Relaxed structures: F-43m BN(110) on Pnma YF3(010)

3 cells of BN(110) on 1 of YF3(010), with [1-1-2] along [001]; the film is strained by +1.9% and −1.9% in the plane and +0.3% along its normal. The learned potential PET-MAD placed the film on the substrate, for up to three pairs of terminations. DFT then relaxed up to 6 Å on each side of the interface, with the rest of the substrate held and the rest of the film rigid, and the same atoms of each slab alone.

The strained slab of F-43m BN(110) alone (33 B and 33 N atoms), relaxed in r2SCAN+rVV10:
66
Lattice="4.3396 0 0 0 6.3697 0 0 0 25.92" pbc="T T F"
N 0.266 1.143 6.568
N 1.712 3.267 6.569
N 3.159 5.39 6.568
B 1.526 1.827 6.782
B 2.973 3.95 6.782
B 0.08 6.073 6.781
N 2.411 1.176 7.818
B 3.84 1.723 7.794
N 3.858 3.299 7.819
B 0.948 3.847 7.794
N 0.964 5.423 7.818
B 2.393 5.97 7.793
N 0.228 1.19 9.127
B 1.674 1.722 9.138
N 1.675 3.313 9.127
B 3.12 3.846 9.139
N 3.121 5.437 9.127
B 0.227 5.969 9.139
N 2.402 1.187 10.4
B 3.85 1.719 10.399
N 3.848 3.31 10.4
B 0.957 3.842 10.399
N 0.955 5.433 10.4
B 2.404 5.965 10.399
N 0.232 1.187 11.68
B 1.68 1.719 11.68
N 1.678 3.31 11.68
B 3.127 3.842 11.68
N 3.125 5.433 11.68
B 0.234 5.965 11.68
N 2.402 1.187 12.96
B 3.85 1.719 12.96
N 3.848 3.31 12.96
B 0.957 3.842 12.96
N 0.955 5.433 12.96
B 2.404 5.965 12.96
N 0.232 1.187 14.24
B 1.68 1.719 14.24
N 1.678 3.31 14.24
B 3.127 3.842 14.24
N 3.125 5.433 14.24
B 0.234 5.965 14.24
N 2.402 1.187 15.52
B 3.85 1.719 15.52
N 3.848 3.31 15.52
B 0.957 3.842 15.52
N 0.955 5.433 15.52
B 2.404 5.965 15.52
N 0.23 1.187 16.792
B 1.678 1.722 16.774
N 1.677 3.311 16.792
B 3.124 3.845 16.774
N 3.123 5.434 16.792
B 0.231 5.968 16.774
N 2.416 1.174 18.099
B 3.846 1.721 18.116
N 3.862 3.297 18.099
B 0.953 3.844 18.116
N 0.97 5.42 18.099
B 2.4 5.968 18.116
B 1.524 1.831 19.127
B 2.971 3.954 19.127
B 0.078 6.078 19.127
N 0.269 1.143 19.348
N 1.716 3.267 19.348
N 3.162 5.39 19.348
